Relaxed point defects in CrO3 (Ama2)

Each is one defect in a periodic cell, named by the atoms that it adds and removes. Nearby atoms may have rearranged, and its site needn't be the most stable one. Unless it was free, the lattice is the bulk crystal's, which may come from another functional.

One O vacancy (Cr16O47, charge +2), loosely relaxed in r2SCAN+rVV10:
63
Lattice="-5.6839 -8.2528 0 5.6839 -8.2528 0 -5.6839 0 9.3651" pbc="T T T"
O -4.272 -6.407 0.069
O -1.177 -10.642 0.358
O -0.007 -8.224 0.374
O 2.854 -8.226 0.374
O -1.666 -2.395 0.361
O 1.427 -5.949 0.513
O -5.625 -8.561 0.644
O -2.897 -8.551 0.636
O 1.42 -11.86 0.776
O 1.421 -3.159 0.796
O -1.379 -13.359 0.885
O -1.45 -5.105 0.885
Cr -4.264 -7.672 0.964
Cr 1.422 -11.642 2.326
Cr -1.44 -13.229 2.443
Cr -4.26 -11.472 2.359
Cr -1.395 -4.974 2.443
O 1.419 -10.099 2.637
O -4.263 -7.109 2.63
O -2.85 -12.313 2.919
O -4.261 -9.979 2.905
O -1.301 -9.349 2.94
O 0.015 -4.061 2.924
O -1.54 -1.092 2.94
O -0.004 -12.406 2.988
O -2.831 -4.148 2.984
O -1.467 -14.685 3.051
O -1.372 -6.43 3.05
O 1.419 -6.948 3.317
Cr -4.261 -7.382 4.327
Cr -1.413 -9.151 4.49
Cr -7.11 -9.148 4.49
O -2.884 -8.182 4.848
Cr 1.42 -7.441 4.802
O -5.637 -8.182 4.85
O -4.261 -5.99 5.003
O -8.511 -8.386 5.146
O -0.012 -8.392 5.148
O -6.964 -10.555 5.154
O -1.557 -10.559 5.155
O -4.263 -3.129 5.437
O -1.389 -13.352 5.501
O -4.262 -11.375 5.486
O -1.456 -5.099 5.499
O -4.267 -14.45 5.76
Cr -4.263 -11.51 7.049
Cr -4.262 -3.19 7.006
Cr -7.085 -4.938 7.061
Cr -1.441 -4.941 7.059
O -5.687 -12.359 7.572
O -2.835 -12.351 7.574
O -4.261 -7.169 7.642
O -5.678 -4.036 7.569
O -2.845 -4.034 7.568
O -4.263 -1.718 7.568
O -4.266 -10.069 7.692
O -7.189 -9.176 7.688
O -1.333 -9.183 7.692
O -7.069 -6.371 7.712
O -1.461 -6.374 7.71
Cr -7.04 -9.167 9.242
Cr -1.482 -9.173 9.245
Cr -4.26 -7.357 9.197

One O vacancy (Cr16O47, charge +3, atomic moments summing to 0.8 μB), loosely relaxed in r2SCAN+rVV10:
63
Lattice="-5.6839 -8.2528 0 5.6839 -8.2528 0 -5.6839 0 9.3651" pbc="T T T"
O -4.269 -6.384 0.082
O -1.187 -10.65 0.344
O -0.008 -8.233 0.377
O 2.859 -8.235 0.376
O -1.653 -2.404 0.35
O 1.426 -5.956 0.521
O -5.624 -8.547 0.638
O -2.896 -8.537 0.632
O 1.419 -11.804 0.761
O 1.42 -3.15 0.782
O -1.385 -13.371 0.871
O -1.447 -5.118 0.868
Cr -4.263 -7.659 0.963
Cr 1.422 -11.612 2.313
Cr -4.262 -11.468 2.343
Cr -1.439 -13.209 2.433
Cr -1.399 -4.957 2.431
O 1.419 -10.078 2.648
O -4.263 -7.115 2.635
O -2.842 -12.306 2.907
O -4.262 -9.984 2.899
O -1.299 -9.344 2.941
O 0.003 -4.054 2.91
O -1.541 -1.087 2.941
O -0.012 -12.384 2.968
O -2.825 -4.13 2.964
O -1.463 -14.66 3.072
O -1.376 -6.409 3.069
O 1.42 -6.938 3.331
Cr -4.261 -7.392 4.333
Cr -7.114 -9.158 4.493
Cr -1.409 -9.161 4.492
O -2.883 -8.192 4.848
Cr 1.42 -7.439 4.813
O -5.638 -8.193 4.852
O -4.261 -5.997 5.008
O -6.979 -10.573 5.147
O -1.544 -10.576 5.148
O -8.509 -8.384 5.15
O -0.014 -8.389 5.152
O -4.263 -3.132 5.437
O -1.404 -13.389 5.507
O -4.262 -11.379 5.485
O -1.44 -5.137 5.503
O -4.266 -14.449 5.777
Cr -4.263 -11.509 7.044
Cr -4.263 -3.203 7.002
Cr -7.094 -4.941 7.073
Cr -1.433 -4.943 7.069
O -5.699 -12.355 7.574
O -2.825 -12.349 7.577
O -5.691 -4.054 7.562
O -2.834 -4.054 7.56
O -4.263 -1.738 7.57
O -4.265 -10.07 7.68
O -7.192 -9.168 7.685
O -1.327 -9.178 7.69
O -4.261 -7.179 7.653
O -7.087 -6.376 7.747
O -1.442 -6.378 7.743
Cr -7.044 -9.169 9.24
Cr -1.475 -9.177 9.245
Cr -4.258 -7.366 9.207

One O vacancy (Cr16O47, charge +1, atomic moments summing to 0.9 μB), loosely relaxed in r2SCAN+rVV10:
63
Lattice="-5.6839 -8.2528 0 5.6839 -8.2528 0 -5.6839 0 9.3651" pbc="T T T"
O -4.269 -6.345 0.116
O -1.185 -10.653 0.375
O 0 -8.231 0.381
O 2.85 -8.232 0.38
O -1.656 -2.405 0.377
O 1.426 -5.959 0.527
O -5.651 -8.559 0.658
O -2.871 -8.55 0.652
O 1.42 -11.82 0.765
O 1.421 -3.172 0.78
O -1.382 -13.367 0.866
O -1.45 -5.112 0.867
Cr -4.263 -7.64 0.972
Cr 1.421 -11.628 2.318
Cr -4.261 -11.491 2.344
Cr -1.435 -13.233 2.424
Cr -1.402 -4.978 2.425
O -4.264 -7.16 2.626
O 1.419 -10.091 2.652
O -2.847 -12.329 2.908
O -4.261 -10.011 2.902
O -1.292 -9.343 2.939
O 0.011 -4.076 2.912
O -1.548 -1.089 2.94
O -1.459 -14.684 3.038
O -0.004 -12.4 2.97
O -1.381 -6.429 3.039
O -2.833 -4.143 2.967
O 1.42 -6.922 3.331
Cr -4.262 -7.374 4.354
Cr -7.114 -9.148 4.493
Cr -1.409 -9.15 4.492
Cr 1.42 -7.422 4.817
O -5.659 -8.226 4.86
O -2.864 -8.226 4.857
O -4.263 -5.942 4.953
O -8.522 -8.369 5.148
O -6.982 -10.56 5.161
O -1.541 -10.561 5.161
O -0.002 -8.373 5.151
O -4.263 -3.113 5.425
O -1.408 -13.361 5.491
O -4.262 -11.381 5.478
O -1.436 -5.107 5.49
O -4.266 -14.434 5.786
Cr -4.263 -11.507 7.04
Cr -7.091 -4.94 7.049
Cr -1.435 -4.941 7.049
Cr -4.263 -3.192 6.993
O -5.689 -12.351 7.57
O -2.834 -12.345 7.571
O -5.678 -4.043 7.551
O -2.846 -4.042 7.551
O -4.263 -1.728 7.57
O -4.265 -10.064 7.676
O -7.203 -9.173 7.714
O -1.317 -9.179 7.715
O -4.26 -7.177 7.651
O -7.075 -6.368 7.707
O -1.453 -6.37 7.706
Cr -4.259 -7.369 9.207
Cr -7.058 -9.171 9.271
Cr -1.463 -9.176 9.272

One Cr vacancy (Cr15O48, charge -4), loosely relaxed in r2SCAN+rVV10:
63
Lattice="-5.6839 -8.2528 0 5.6839 -8.2528 0 -5.6839 0 9.3651" pbc="T T T"
Cr -1.43 -9.287 0.063
Cr 1.379 -7.403 0.083
O -3.8 -5.776 0.129
O -5.877 -8.337 0.492
O -0.015 -8.263 0.545
O 2.738 -8.339 0.489
O 1.418 -11.446 0.581
O -2.752 -8.593 0.599
O -1.348 -5.138 0.621
O -1.379 -13.504 0.72
O -1.26 -10.745 0.732
O 1.481 -3.123 0.683
O -1.43 -2.396 0.701
O 1.432 -6.031 0.893
Cr -4.227 -11.503 2.245
Cr 1.433 -11.495 2.15
Cr -1.387 -4.947 2.182
Cr -1.39 -13.234 2.264
O -2.82 -4.096 2.686
O 0.057 -12.416 2.757
O -2.793 -12.324 2.787
O 1.413 -10.038 2.763
O -1.364 -6.38 2.847
O 0.027 -4.082 2.762
O -4.246 -10.058 2.881
O -1.427 -14.628 3.001
O -1.322 -9.197 3.124
O -4.282 -7.18 3.054
O -1.578 -0.936 3.121
O 1.435 -6.662 3.727
Cr -4.286 -7.357 4.617
Cr -7.137 -9.141 4.683
Cr -1.43 -9.121 4.687
O -5.695 -8.22 5.14
O -2.847 -8.164 5.142
Cr 1.413 -7.345 5.145
O -7.005 -10.619 5.238
O -4.296 -11.632 5.349
O -1.585 -10.587 5.262
O -8.54 -8.37 5.331
O -0.005 -8.368 5.307
O -4.317 -5.909 5.263
O -4.309 -3.067 5.323
O -1.518 -13.332 5.408
O -1.348 -5.198 5.394
O -4.266 -14.517 6.323
Cr -4.294 -11.556 6.921
Cr -4.293 -3.235 6.889
Cr -7.147 -4.954 6.975
Cr -1.43 -4.984 6.952
O -4.302 -10.045 7.358
O -5.683 -4.145 7.449
O -2.86 -4.094 7.391
O -5.73 -12.339 7.526
O -2.848 -12.305 7.543
O -7.181 -6.412 7.569
O -1.484 -6.393 7.65
O -4.314 -1.812 7.553
O -7.154 -9.409 7.829
O -1.417 -9.355 7.765
O -4.325 -7.092 7.895
O -9.804 -6.685 8.709
Cr -1.433 -9.2 9.362

One Cr vacancy (Cr15O48, charge -2, atomic moments summing to 1.7 μB), loosely relaxed in r2SCAN+rVV10:
63
Lattice="-5.6839 -8.2528 0 5.6839 -8.2528 0 -5.6839 0 9.3651" pbc="T T T"
Cr -1.382 -9.319 0.075
Cr 4.22 -9.29 0.093
Cr 1.407 -7.384 0.062
O 0.029 -8.277 0.507
O 2.777 -8.287 0.504
O 1.436 -11.491 0.605
O -2.69 -8.605 0.611
O -1.405 -13.442 0.656
O -5.874 -8.551 0.677
O -1.426 -5.174 0.677
O 1.418 -3.037 0.673
O -1.206 -10.753 0.806
O -1.624 -2.485 0.796
O 1.412 -6.002 0.859
Cr -1.423 -13.175 2.198
Cr 1.429 -11.511 2.169
Cr -4.26 -11.447 2.228
Cr -1.408 -4.926 2.221
O -2.83 -12.297 2.741
O 1.417 -10.035 2.722
O 0.039 -12.387 2.751
O -2.862 -4.12 2.769
O 0.007 -4.06 2.756
O -1.455 -14.572 2.921
O -4.267 -10.022 2.899
O -1.387 -6.331 2.93
O -1.327 -9.11 3.145
O -4.254 -7.144 3.075
O -1.537 -0.837 3.144
O 1.432 -6.91 3.566
Cr -4.26 -7.302 4.631
Cr -7.083 -9.083 4.697
Cr -1.442 -9.087 4.701
Cr 1.425 -7.433 5.043
O -6.938 -10.573 5.174
O -1.571 -10.571 5.198
O -5.681 -8.158 5.162
O -2.845 -8.166 5.171
O -4.258 -5.865 5.272
O -1.463 -13.334 5.415
O -4.255 -11.624 5.352
O -8.532 -8.384 5.376
O 0.007 -8.376 5.364
O -1.366 -5.066 5.401
O -4.264 -3.037 5.378
O -4.26 -14.451 6.028
Cr -4.257 -11.555 6.92
Cr -4.261 -3.198 6.944
Cr -7.097 -4.948 6.979
Cr -1.42 -4.941 6.965
O -4.259 -10.051 7.356
O -5.691 -12.342 7.525
O -2.82 -12.333 7.528
O -5.67 -4.082 7.474
O -2.842 -4.071 7.464
O -7.091 -6.395 7.582
O -1.437 -6.392 7.56
O -4.265 -1.767 7.571
O -7.134 -9.496 7.842
O -1.359 -9.439 7.859
O -4.276 -7.087 7.868
O -10.022 -6.97 8.656
O -4.222 -14.209 9.337

One Cr vacancy (Cr15O48, charge -1, atomic moments summing to 0.9 μB), loosely relaxed in r2SCAN+rVV10:
63
Lattice="-5.6839 -8.2528 0 5.6839 -8.2528 0 -5.6839 0 9.3651" pbc="T T T"
Cr 4.261 -9.091 0.038
Cr 1.385 -7.355 0.038
O -2.689 -8.599 0.512
O 0.058 -8.28 0.484
O 2.844 -8.224 0.504
O 1.523 -11.622 0.625
O -5.696 -8.257 0.63
O -1.427 -13.448 0.692
O -1.19 -10.747 0.728
O -1.46 -5.114 0.738
O 1.407 -3.036 0.694
O -1.456 -2.289 0.664
O 1.369 -5.977 0.825
Cr -1.422 -13.175 2.234
Cr 1.455 -11.553 2.188
Cr -4.258 -11.45 2.249
Cr -1.4 -4.956 2.294
O 1.456 -10.052 2.66
O 0.042 -12.379 2.768
O -2.824 -12.285 2.765
O -2.828 -4.109 2.845
O 0.014 -4.073 2.784
O -4.288 -10.022 2.914
O -1.373 -6.388 2.945
O -1.453 -14.572 2.957
O -1.349 -9.209 3.121
O -4.255 -7.126 3.052
O -1.473 -0.823 3.102
O 1.453 -6.825 3.625
Cr -4.246 -7.294 4.609
Cr -7.056 -9.077 4.663
Cr -1.441 -9.105 4.674
O -6.91 -10.563 5.138
O -2.828 -8.157 5.139
Cr 1.438 -7.435 5.069
O -5.664 -8.151 5.151
O -1.574 -10.559 5.261
O -8.519 -8.406 5.335
O 0.013 -8.391 5.317
O -4.238 -5.863 5.261
O -1.467 -13.37 5.438
O -4.238 -11.628 5.381
O -1.352 -5.031 5.398
O -4.277 -3.038 5.364
O -4.254 -14.52 6.137
Cr -4.241 -11.576 6.948
Cr -4.269 -3.19 6.928
Cr -7.088 -4.971 6.999
Cr -1.422 -4.909 6.96
O -4.218 -10.074 7.403
O -5.683 -12.352 7.547
O -5.667 -4.079 7.474
O -2.835 -4.027 7.454
O -2.812 -12.363 7.558
O -7.062 -6.41 7.621
O -1.485 -6.363 7.551
O -4.295 -1.753 7.552
O -7.089 -9.482 7.768
O -1.305 -9.19 7.838
O -4.284 -7.078 7.849
O -4.933 -15.672 8.858
O -4.569 -14.589 9.316
Cr -7.059 -9.318 9.364

One interstitial O atom (Cr16O49, charge -2), loosely relaxed in r2SCAN+rVV10:
65
Lattice="-5.6839 -8.2528 0 5.6839 -8.2528 0 -5.6839 0 9.3651" pbc="T T T"
Cr -1.425 -9.091 0.145
Cr -4.249 -7.389 0.234
Cr 1.439 -7.407 0.264
Cr 4.261 -9.007 0.369
O -1.455 -5.028 0.524
O -1.412 -10.589 0.63
O 1.477 -3.113 0.554
O -1.393 -13.458 0.687
O 1.415 -11.298 0.668
O -0.01 -8.261 0.72
O -4.205 -5.878 0.679
O 1.365 -5.885 0.664
O -1.408 -2.293 0.714
O -2.824 -8.253 0.752
O -5.65 -8.189 0.877
O 2.831 -8.191 0.958
Cr -4.245 -11.521 2.118
Cr -1.421 -4.935 2.092
Cr -1.402 -13.235 2.245
Cr 1.429 -11.48 2.23
O -1.386 -6.394 2.649
O 0.007 -4.105 2.638
O -2.84 -12.377 2.711
O -4.27 -10.086 2.736
O -2.83 -4.104 2.711
O 0.009 -12.344 2.75
O -1.393 -14.642 2.935
O 1.441 -10.054 2.88
O -1.372 -1.019 3.093
O 1.375 -7.055 3.164
O -4.137 -7.048 3.174
O -1.489 -9.618 3.298
Cr -7.02 -9.005 4.665
Cr -3.892 -7.357 4.713
Cr 1.365 -7.403 4.717
Cr -1.71 -9.151 4.8
O -2.145 -7.331 4.908
O -3.455 -9.146 5.033
O 0.068 -8.367 5.086
O -5.682 -8.118 5.079
O -8.492 -8.185 5.153
O -1.465 -13.131 5.29
O -1.379 -4.85 5.303
O -4.266 -3.273 5.264
O -4.325 -11.579 5.353
O -6.998 -10.398 5.433
O -4.391 -14.306 5.558
O -4.292 -6.1 5.617
O -1.31 -10.323 5.816
Cr -4.29 -3.27 6.83
Cr -4.289 -11.569 6.916
Cr -7.115 -4.904 6.856
Cr -1.434 -4.867 6.865
O -7.132 -6.397 7.344
O -4.315 -1.786 7.341
O -4.319 -10.085 7.426
O -1.479 -6.352 7.366
O -2.852 -4.028 7.449
O -2.838 -12.352 7.495
O -5.674 -4.131 7.459
O -5.698 -12.374 7.551
O -7.148 -9.081 7.949
O -4.318 -15.681 8.04
O -4.089 -7.486 8.078
O -1.484 -8.881 8.182

One interstitial O atom (Cr16O49, charge -1, atomic moments summing to 0.9 μB), loosely relaxed in r2SCAN+rVV10:
65
Lattice="-5.6839 -8.2528 0 5.6839 -8.2528 0 -5.6839 0 9.3651" pbc="T T T"
Cr -1.415 -9.096 0.052
Cr 4.273 -9.039 0.087
Cr -4.259 -7.372 0.071
Cr 1.426 -7.395 0.058
O -2.834 -8.236 0.579
O 0 -8.241 0.599
O -4.229 -5.906 0.64
O 1.401 -5.909 0.573
O -1.403 -2.283 0.573
O -1.416 -10.55 0.653
O -5.673 -8.204 0.661
O 2.842 -8.218 0.654
O -1.439 -5.061 0.657
O 1.456 -3.119 0.666
O -1.382 -13.365 0.757
O 1.408 -11.358 0.753
Cr -4.253 -11.503 2.23
Cr -1.413 -4.951 2.222
Cr -1.405 -13.208 2.318
Cr 1.43 -11.495 2.315
O -2.836 -12.344 2.809
O -4.298 -10.06 2.837
O -1.373 -6.403 2.809
O -2.826 -4.111 2.813
O 0.011 -4.106 2.756
O -1.402 -14.645 2.948
O 0.01 -12.346 2.858
O 1.436 -10.05 2.928
O -4.058 -7.175 3.149
O 1.448 -7.143 3.094
O -1.43 -1.003 3.065
O -1.634 -9.332 3.184
Cr -7.063 -9.05 4.629
Cr -1.586 -9.104 4.739
Cr -4.077 -7.352 4.712
Cr 1.397 -7.391 4.651
O 0.022 -8.292 5.063
O -5.679 -8.177 5.069
O -8.514 -8.221 5.166
O -2.301 -7.376 5.199
O -7.039 -10.471 5.325
O -3.349 -9.036 5.278
O -4.326 -14.242 5.384
O -1.466 -13.291 5.377
O -4.391 -5.957 5.404
O -1.422 -4.993 5.428
O -4.246 -3.167 5.361
O -4.236 -11.428 5.451
O -1.293 -10.483 5.472
Cr -7.093 -4.984 6.939
Cr -4.29 -3.231 6.924
Cr -4.234 -11.554 7.012
Cr -1.439 -4.873 6.989
O -7.059 -6.453 7.498
O -5.676 -4.128 7.487
O -2.843 -3.988 7.526
O -4.354 -1.765 7.487
O -2.831 -12.44 7.554
O -5.679 -12.346 7.568
O -4.205 -10.118 7.644
O -1.487 -6.314 7.61
O -4.31 -15.546 7.876
O -7.095 -9.211 7.857
O -1.41 -9.029 7.89
O -4.221 -7.372 7.861

One interstitial Cr atom (Cr17O48, charge +6), loosely relaxed in r2SCAN+rVV10:
65
Lattice="-5.6839 -8.2528 0 5.6839 -8.2528 0 -5.6839 0 9.3651" pbc="T T T"
O 0.055 -8.048 0.031
O 2.792 -8.041 0.025
O 1.421 -5.847 0.067
Cr -4.256 -7.448 0.393
O -1.109 -10.429 0.585
O -5.65 -8.37 0.57
O -2.87 -8.381 0.575
O -1.722 -2.168 0.577
O 1.42 -11.288 0.749
O -1.45 -13.241 0.819
O -1.368 -4.988 0.821
O 1.41 -3.07 0.853
O -4.247 -6.167 1.567
Cr 1.414 -11.363 2.293
Cr -1.524 -13.226 2.375
Cr -4.266 -11.415 2.412
Cr -1.321 -4.966 2.377
O -1.553 -14.709 2.885
O 0.172 -12.61 2.943
O -2.831 -12.291 2.948
O 1.406 -9.926 2.879
O -1.323 -6.447 2.899
O -3.007 -4.327 2.933
O -4.269 -9.962 3.001
O -0.01 -4.046 2.961
O -1.505 -9.226 3.151
O 1.406 -7.131 3.218
O -1.35 -0.974 3.151
Cr -4.25 -5.633 3.282
O -4.29 -7.413 3.582
Cr -1.367 -9.253 4.707
Cr -7.172 -9.246 4.707
Cr 1.411 -7.421 4.759
O -4.232 -5.702 4.955
O -1.261 -10.745 5.159
O -0.011 -8.35 5.231
O -8.534 -8.348 5.229
O -1.579 -2.483 5.169
O -4.259 -11.433 5.338
O -1.268 -13.467 5.436
O -5.619 -8.518 5.403
O -2.926 -8.526 5.396
Cr -4.269 -7.613 5.354
O -1.553 -5.195 5.444
O -4.256 -3.082 5.445
O -4.271 -14.31 5.53
Cr -4.256 -11.555 6.904
Cr -7.064 -4.977 6.993
Cr -1.448 -4.967 7.002
Cr -4.259 -3.207 7.022
O -4.268 -7.064 7.088
O -2.826 -12.383 7.444
O -5.682 -12.38 7.459
O -4.252 -10.091 7.514
O -5.674 -4.078 7.544
O -2.84 -4.069 7.55
O -4.263 -1.753 7.631
O -7.288 -9.387 7.705
O -1.235 -9.379 7.696
O -7.061 -6.394 7.69
O -1.457 -6.389 7.689
O -4.251 -15.02 8.372
Cr -4.263 -7.25 8.783
Cr -7.054 -9.076 9.213
Cr -1.465 -9.067 9.205

One interstitial Cr atom (Cr17O48, charge +4, atomic moments summing to 1.8 μB), loosely relaxed in r2SCAN+rVV10:
65
Lattice="-5.6839 -8.2528 0 5.6839 -8.2528 0 -5.6839 0 9.3651" pbc="T T T"
O 0.034 -8.102 0.137
O 2.817 -8.1 0.13
O 1.425 -5.881 0.083
Cr -4.253 -7.384 0.372
O -1.183 -10.444 0.637
O -5.649 -8.327 0.551
O -2.865 -8.336 0.557
O -1.639 -2.185 0.625
O 1.428 -11.313 0.747
O -1.485 -13.198 0.797
O -1.358 -4.949 0.793
O 1.415 -3.213 0.812
O -4.245 -6.161 1.53
Cr 1.422 -11.377 2.294
Cr -1.355 -4.944 2.349
Cr -1.501 -13.192 2.353
Cr -4.27 -11.46 2.371
O -4.272 -9.971 2.847
O -1.511 -14.68 2.852
O 0.165 -12.558 2.929
O 1.415 -9.931 2.864
O -1.346 -6.431 2.851
O -3.012 -4.302 2.929
O -2.819 -12.288 2.954
O -0.033 -4.041 2.953
O -6.948 -9.157 3.203
O -1.594 -9.159 3.195
O 1.417 -7.093 3.184
Cr -4.281 -5.667 3.341
O -4.282 -7.544 3.581
Cr -1.384 -9.206 4.744
Cr 1.414 -7.376 4.725
Cr -7.156 -9.204 4.753
O -4.234 -5.836 5.094
O -1.248 -10.705 5.172
O -8.545 -8.308 5.212
O -0.003 -8.299 5.204
O -1.59 -2.45 5.184
Cr -4.271 -7.615 5.264
O -1.349 -13.485 5.406
O -4.26 -11.311 5.355
O -1.47 -5.23 5.41
O -4.26 -3.138 5.371
O -4.263 -14.265 5.495
O -5.671 -8.472 5.499
O -2.879 -8.488 5.486
Cr -4.258 -11.503 6.913
Cr -4.258 -3.256 6.945
Cr -7.094 -4.992 6.961
Cr -1.418 -4.99 6.964
O -4.267 -7.215 7.227
O -5.681 -12.356 7.439
O -2.831 -12.355 7.431
O -5.674 -4.125 7.482
O -2.84 -4.122 7.481
O -4.257 -10.08 7.601
O -4.259 -1.814 7.567
O -7.265 -9.391 7.728
O -1.252 -9.381 7.716
O -7.113 -6.398 7.674
O -1.403 -6.396 7.677
O -4.253 -14.953 8.348
Cr -4.26 -7.316 8.857
Cr -7.074 -9.086 9.247
Cr -1.439 -9.078 9.236

One interstitial Cr atom (Cr17O48, charge +5, atomic moments summing to 0.9 μB), loosely relaxed in r2SCAN+rVV10:
65
Lattice="-5.6839 -8.2528 0 5.6839 -8.2528 0 -5.6839 0 9.3651" pbc="T T T"
O 1.426 -5.864 0.048
O 0.049 -8.067 0.065
O 2.804 -8.066 0.062
Cr -4.256 -7.426 0.372
O -5.642 -8.359 0.525
O -2.872 -8.362 0.532
O -1.136 -10.427 0.585
O -1.689 -2.172 0.576
O -1.463 -13.189 0.84
O 1.424 -11.296 0.791
O -1.372 -4.94 0.836
O 1.417 -3.206 0.835
O -4.255 -6.181 1.577
Cr 1.419 -11.343 2.336
Cr -1.501 -13.193 2.396
Cr -4.264 -11.447 2.394
Cr -1.343 -4.94 2.392
O -1.509 -14.685 2.884
O -4.269 -9.956 2.864
O 1.411 -9.895 2.899
O -1.349 -6.431 2.887
O 0.184 -12.564 2.957
O -2.818 -12.281 2.982
O -3.02 -4.297 2.953
O -0.022 -4.036 2.983
O -6.965 -9.187 3.176
O -1.58 -9.187 3.172
O 1.415 -7.089 3.185
Cr -4.255 -5.667 3.296
O -4.276 -7.519 3.616
Cr -7.167 -9.234 4.726
Cr -1.375 -9.236 4.721
Cr 1.413 -7.389 4.722
O -4.251 -5.758 4.978
O -1.225 -10.733 5.143
O -8.537 -8.324 5.199
O -0.012 -8.315 5.193
O -1.616 -2.479 5.153
Cr -4.27 -7.657 5.314
O -1.285 -13.492 5.431
O -4.261 -11.311 5.355
O -1.545 -5.236 5.435
O -4.26 -3.136 5.418
O -4.267 -14.285 5.503
O -2.914 -8.56 5.471
O -5.636 -8.544 5.477
Cr -4.26 -11.508 6.912
Cr -7.081 -4.989 6.985
Cr -1.436 -4.988 6.988
Cr -4.259 -3.242 6.995
O -4.263 -7.122 7.129
O -5.684 -12.363 7.426
O -2.831 -12.361 7.42
O -5.677 -4.109 7.528
O -2.839 -4.105 7.529
O -4.259 -10.083 7.603
O -4.261 -1.791 7.599
O -7.26 -9.394 7.686
O -1.258 -9.386 7.676
O -7.101 -6.393 7.704
O -1.418 -6.393 7.705
O -4.253 -14.963 8.369
Cr -4.259 -7.28 8.79
Cr -7.053 -9.077 9.198
Cr -1.461 -9.073 9.19

One interstitial Cr atom (Cr17O48, charge +3, atomic moments summing to 2.7 μB), loosely relaxed in r2SCAN+rVV10:
65
Lattice="-5.6839 -8.2528 0 5.6839 -8.2528 0 -5.6839 0 9.3651" pbc="T T T"
O 0.019 -8.124 0.249
O 1.416 -5.89 0.214
O 2.827 -8.117 0.25
Cr -4.259 -7.393 0.264
O -5.655 -8.325 0.548
O -2.868 -8.335 0.549
O -1.472 -13.212 0.735
O 1.428 -11.322 0.745
O -1.22 -10.46 0.719
O -1.374 -4.952 0.749
O -1.608 -2.2 0.709
O 1.417 -3.214 0.756
O -4.257 -6.117 1.325
Cr -1.476 -13.2 2.292
Cr -4.265 -11.5 2.317
Cr 1.415 -11.43 2.292
Cr -1.371 -4.943 2.306
O -1.48 -14.692 2.79
O -4.266 -10.023 2.82
O -1.381 -6.437 2.8
O 0.13 -12.549 2.888
O -2.813 -12.318 2.895
O 1.399 -9.996 2.901
O -2.977 -4.283 2.896
O -0.024 -4.073 2.905
O -6.898 -9.099 3.246
O -1.622 -9.112 3.243
O 1.415 -7.12 3.153
Cr -4.261 -5.778 3.222
O -4.277 -7.605 3.569
Cr 1.416 -7.356 4.702
Cr -7.129 -9.136 4.793
Cr -1.399 -9.144 4.791
O -1.284 -10.643 5.228
O -8.551 -8.271 5.221
O 0.01 -8.263 5.221
Cr -4.266 -7.542 5.243
O -4.254 -5.884 5.187
O -1.541 -2.383 5.23
O -4.263 -14.217 5.424
O -1.379 -13.468 5.385
O -4.256 -11.283 5.372
O -1.449 -5.209 5.378
O -4.262 -3.144 5.357
O -2.836 -8.365 5.55
O -5.707 -8.346 5.563
Cr -4.257 -11.499 6.927
Cr -7.098 -4.994 6.943
Cr -1.416 -4.99 6.936
Cr -4.26 -3.264 6.927
O -5.682 -12.362 7.434
O -2.833 -12.363 7.436
O -4.262 -7.242 7.385
O -5.679 -4.128 7.462
O -2.835 -4.124 7.454
O -4.264 -1.819 7.544
O -4.257 -10.084 7.626
O -7.107 -6.404 7.647
O -1.411 -6.403 7.636
O -7.21 -9.419 7.783
O -1.31 -9.402 7.776
O -4.259 -15.083 8.184
Cr -4.263 -7.332 8.986
Cr -7.073 -9.106 9.307
Cr -1.448 -9.096 9.301

O in place of one Cr atom (Cr15O49, charge -2), loosely relaxed in r2SCAN+rVV10:
64
Lattice="-5.6839 -8.2528 0 5.6839 -8.2528 0 -5.6839 0 9.3651" pbc="T T T"
O 1.452 -14.164 0.026
Cr 1.362 -7.375 0.094
Cr -1.342 -9.363 0.215
Cr 4.292 -9.085 0.225
O -1.441 -13.492 0.633
O 1.604 -11.618 0.62
O 2.72 -8.283 0.567
O -0.026 -8.2 0.635
O -1.405 -5.154 0.7
O 1.396 -3.081 0.672
O 1.411 -5.943 0.791
O -1.445 -2.343 0.78
O -0.995 -10.811 0.852
O -2.678 -8.805 0.854
O -5.937 -8.259 0.968
Cr -1.419 -13.207 2.173
Cr 1.492 -11.642 2.178
Cr -4.257 -11.482 2.228
Cr -1.356 -5.018 2.258
O 0.111 -12.562 2.713
O -2.764 -12.224 2.724
O 1.423 -10.17 2.722
O -2.78 -4.184 2.832
O 0.073 -4.187 2.794
O -1.567 -14.59 2.909
O -4.363 -10.059 2.887
O -1.353 -6.464 2.885
O 1.473 -7.395 3.231
O -4.251 -7.191 3.178
O -1.407 -9.336 3.329
O -1.585 -0.907 3.276
Cr -4.279 -7.316 4.734
Cr -7.143 -9.051 4.827
Cr 1.418 -7.383 4.791
Cr -1.444 -9.073 4.869
O -4.261 -14.142 5.289
O -5.706 -8.167 5.26
O -2.868 -8.168 5.296
O -0.023 -8.18 5.336
O -4.279 -5.865 5.344
O -1.425 -5.013 5.308
O -1.418 -13.285 5.376
O -4.261 -11.288 5.427
O -7.078 -10.509 5.411
O -8.559 -8.215 5.424
O -4.346 -3.051 5.374
O -1.473 -10.464 5.604
Cr -7.12 -4.935 6.944
Cr -1.447 -4.91 6.876
Cr -4.301 -3.223 6.938
Cr -4.28 -11.471 6.988
O -1.51 -6.363 7.45
O -2.857 -4.059 7.429
O -5.698 -12.36 7.458
O -2.85 -12.334 7.482
O -7.159 -6.391 7.527
O -5.7 -4.106 7.51
O -4.275 -1.801 7.576
O -4.288 -10.05 7.652
O -4.683 -15.581 7.783
O -4.349 -7.184 7.887
O -7.171 -9.456 7.986
O -1.131 -9.056 8.007
O -9.95 -7.132 8.981
